Relaxed point defects in RbPrB12 (Fm-3m)

Each is one defect in a periodic cell, named by the atoms that it adds and removes. Nearby atoms may have rearranged, and its site needn't be the most stable one. Unless it was free, the lattice is the bulk crystal's, which may come from another functional.

One interstitial Ne atom (B96NePr8Rb8), relaxed in r2SCAN with the lattice free:
113
Lattice="-8.4241 8.4234 0 -0.0005 -8.424 8.424 -16.8482 16.8469 16.8479" pbc="T T T"
B -2.102 2.096 0.867
B -6.326 6.303 0.857
B -2.104 0.844 2.111
B -3.349 2.097 2.106
B -6.326 5.055 2.104
B -7.572 6.306 2.108
B -6.322 6.301 3.355
B -10.528 10.515 3.36
Rb -4.165 -0.011 4.215
Pr -8.445 8.412 4.215
B -2.104 -2.114 5.07
B -6.291 2.105 5.078
B -6.322 6.301 5.074
B -10.528 10.515 5.07
B -2.102 -3.359 6.321
B -3.349 -2.119 6.323
B -6.291 0.852 6.33
B -7.564 2.096 6.321
B -5.056 2.106 6.332
B -6.318 3.345 6.325
B -6.326 5.055 6.325
B -9.28 6.309 6.318
B -7.572 6.306 6.321
B -10.528 7.557 6.318
B -10.528 9.267 6.318
B -11.773 10.521 6.323
B -6.318 2.099 7.571
B -10.526 6.306 7.562
B -10.526 10.519 7.562
B -14.75 14.726 7.572
Pr -8.489 4.2 8.427
Rb -8.424 8.413 8.434
Rb -12.648 12.624 8.427
Pr -12.609 8.412 8.458
B -6.326 2.099 9.281
B -10.531 6.269 9.263
B -14.742 14.727 9.282
B -5.077 -2.127 10.523
B -6.323 -0.871 10.527
B -6.322 0.848 10.527
B -9.28 2.092 10.535
B -7.572 2.095 10.532
B -10.526 3.336 10.532
B -10.531 5.036 10.495
B -11.79 6.293 10.519
B -9.29 6.322 10.548
B -10.555 7.537 10.458
B -10.554 9.288 10.458
B -13.501 10.528 10.523
B -11.789 10.531 10.52
B -14.75 11.77 10.528
B -14.742 13.48 10.529
B -15.988 14.73 10.532
B -10.555 6.232 11.763
B -14.747 10.524 11.779
Pr -12.608 4.232 12.639
Rb -8.425 4.208 12.639
Rb -12.755 8.412 12.639
Ne -18.692 16.836 12.639
Pr -21.032 21.016 12.639
B -10.555 6.232 13.514
B -14.747 10.524 13.498
B -9.28 2.092 14.742
B -10.526 3.336 14.745
B -14.747 9.272 14.75
B -15.996 10.519 14.745
B -14.75 11.77 14.749
B -14.742 13.48 14.748
B -17.714 14.745 14.729
B -15.988 14.73 14.745
B -10.531 5.036 14.782
B -13.501 6.297 14.754
B -11.79 6.293 14.758
B -14.747 7.553 14.75
B -13.501 10.528 14.754
B -18.979 15.96 14.819
B -18.979 17.711 14.819
B -20.213 18.955 14.757
B -14.75 10.522 15.996
B -18.955 14.692 16.014
B -23.166 23.15 15.995
Pr -21.033 16.835 16.819
Rb -16.849 16.836 16.843
Pr -16.913 12.624 16.85
Rb -21.072 21.048 16.85
B -10.531 2.132 17.687
B -14.742 10.522 17.706
B -18.95 14.729 17.715
B -13.481 6.295 18.945
B -14.716 7.549 18.947
B -14.715 9.276 18.947
B -18.955 11.788 18.919
B -21.904 18.953 18.945
B -17.714 10.502 18.972
B -15.988 10.519 18.956
B -18.95 13.488 18.956
B -20.197 14.727 18.954
B -17.704 14.732 18.959
B -18.952 15.981 18.959
B -23.166 20.192 18.953
B -14.716 6.297 20.199
B -18.979 10.592 20.187
B -18.952 14.733 20.207
B -23.139 18.952 20.199
Pr -16.333 8.416 21.062
Rb -16.849 12.617 21.062
B -14.716 6.297 21.926
B -18.979 10.592 21.938
B -17.714 10.502 23.153
B -18.955 11.788 23.206
B -21.905 14.718 23.18
B -23.14 15.973 23.178
B -18.955 10.555 24.438
